Relaxed structures from a DFT study of Co on Sc's site at the antiphase boundary on (111) in Al3Sc (Pm-3m)

They can include metastable forms and reference structures, such as a clean host or a free molecule. Learned potentials proposed many of the starting structures, and made any amorphous part.

A guest at one site (Al90CoSc29, net moment 0.7 μB), relaxed in r2SCAN:
120
Lattice="8.6692 -5.0052 0 0 10.0104 0 -1.3245 -0.7647 23.8138" pbc="T T T"
Co 2.813 2.14 0.75
Sc 5.732 -3.387 1.2
Al 7.161 -0.877 1.198
Al 1.435 -0.809 1.219
Al 4.226 -0.81 1.219
Al 0.077 1.636 1.198
Al 5.585 1.634 1.2
Sc 8.597 1.621 1.2
Al 1.405 4.1 1.191
Al 4.25 4.094 1.192
Al 7.169 4.128 1.201
Al 2.83 6.638 1.207
Al 2.83 3.2 3.442
Al 1.433 0.79 3.503
Al 4.227 0.791 3.509
Al 1.382 5.768 3.549
Al 4.274 5.767 3.545
Al 7.183 -4.216 3.558
Sc 2.827 -1.762 3.567
Al 5.707 -1.724 3.561
Al 7.143 0.79 3.556
Sc -0.095 3.302 3.555
Sc 5.752 3.302 3.556
Al -0.051 8.288 3.56
Al 4.274 -2.56 5.926
Al 7.175 -2.558 5.925
Sc -0.062 -0.061 5.942
Al 2.83 -0.065 5.909
Sc 5.721 -0.061 5.945
Al 1.385 2.443 5.893
Al 4.285 2.449 5.897
Al 7.161 2.444 5.922
Al -0.058 4.948 5.918
Sc 2.83 4.943 5.924
Al 5.718 4.948 5.918
Al 1.394 7.454 5.932
Sc 5.722 -3.391 8.301
Al 1.384 -0.887 8.298
Al 4.289 -0.88 8.296
Al 7.159 -0.887 8.302
Al -0.059 1.611 8.296
Sc 2.834 1.617 8.265
Al 5.718 1.611 8.296
Al 1.402 4.126 8.29
Al 4.271 4.12 8.292
Al 7.182 4.127 8.3
Sc -0.059 6.619 8.302
Al 2.828 6.612 8.303
Sc 2.852 -1.71 10.579
Sc -0.04 3.302 10.575
Sc 5.741 3.301 10.575
Al 1.397 0.791 10.707
Al 7.174 0.791 10.72
Al 4.286 5.794 10.717
Al 7.187 -4.201 10.775
Al 5.745 -1.708 10.774
Al 4.293 0.805 10.766
Al 2.856 3.298 10.764
Al 1.405 5.81 10.774
Al -0.034 8.306 10.775
Al 4.37 -2.481 13.08
Al 0.049 0.028 13.133
Al 2.927 0.015 13.076
Al 5.828 0.028 13.133
Al 1.478 2.523 13.076
Al 7.26 2.526 13.081
Al 0.038 5.021 13.08
Al 2.938 5.035 13.13
Al 5.819 5.022 13.08
Sc 7.264 -2.481 13.282
Sc 4.372 2.524 13.277
Sc 1.483 7.53 13.283
Sc 4.393 -0.795 15.548
Sc 1.503 4.211 15.549
Al 5.824 -3.305 15.56
Al 1.507 -0.79 15.56
Al 7.285 -0.787 15.555
Al 0.065 1.707 15.559
Al 2.937 1.701 15.563
Al 5.845 1.707 15.556
Al 4.397 4.217 15.554
Sc 7.285 4.211 15.551
Al 0.046 6.706 15.563
Al 2.955 6.711 15.559
Al 7.285 -4.125 17.933
Al 2.938 -1.63 17.929
Al 5.841 -1.625 17.929
Sc 1.505 0.877 17.931
Al 4.394 0.881 17.933
Sc 7.286 0.88 17.919
Al 0.051 3.378 17.927
Al 2.952 3.382 17.931
Al 5.83 3.375 17.925
Al 1.505 5.89 17.934
Sc 4.397 5.885 17.919
Al 0.064 8.384 17.935
Sc 7.287 -2.453 20.306
Al 4.395 -2.449 20.293
Al 5.841 0.046 20.292
Al 0.061 0.05 20.311
Al 2.952 0.051 20.309
Al 1.507 2.566 20.287
Sc 4.396 2.552 20.307
Al 7.289 2.557 20.291
Al 0.067 5.063 20.29
Al 2.948 5.064 20.294
Al 5.842 5.051 20.287
Sc 1.508 7.573 20.323
Al 5.852 -3.298 22.668
Sc 4.417 -0.806 22.653
Al 7.288 -0.787 22.656
Al 0.065 1.719 22.658
Al 2.938 1.716 22.664
Al 5.825 1.708 22.67
Al 4.391 4.216 22.657
Sc 7.259 4.199 22.652
Sc 1.505 4.251 22.653
Al 0.068 6.742 22.675
Al 2.943 6.741 22.676
Al 1.504 -0.702 22.768
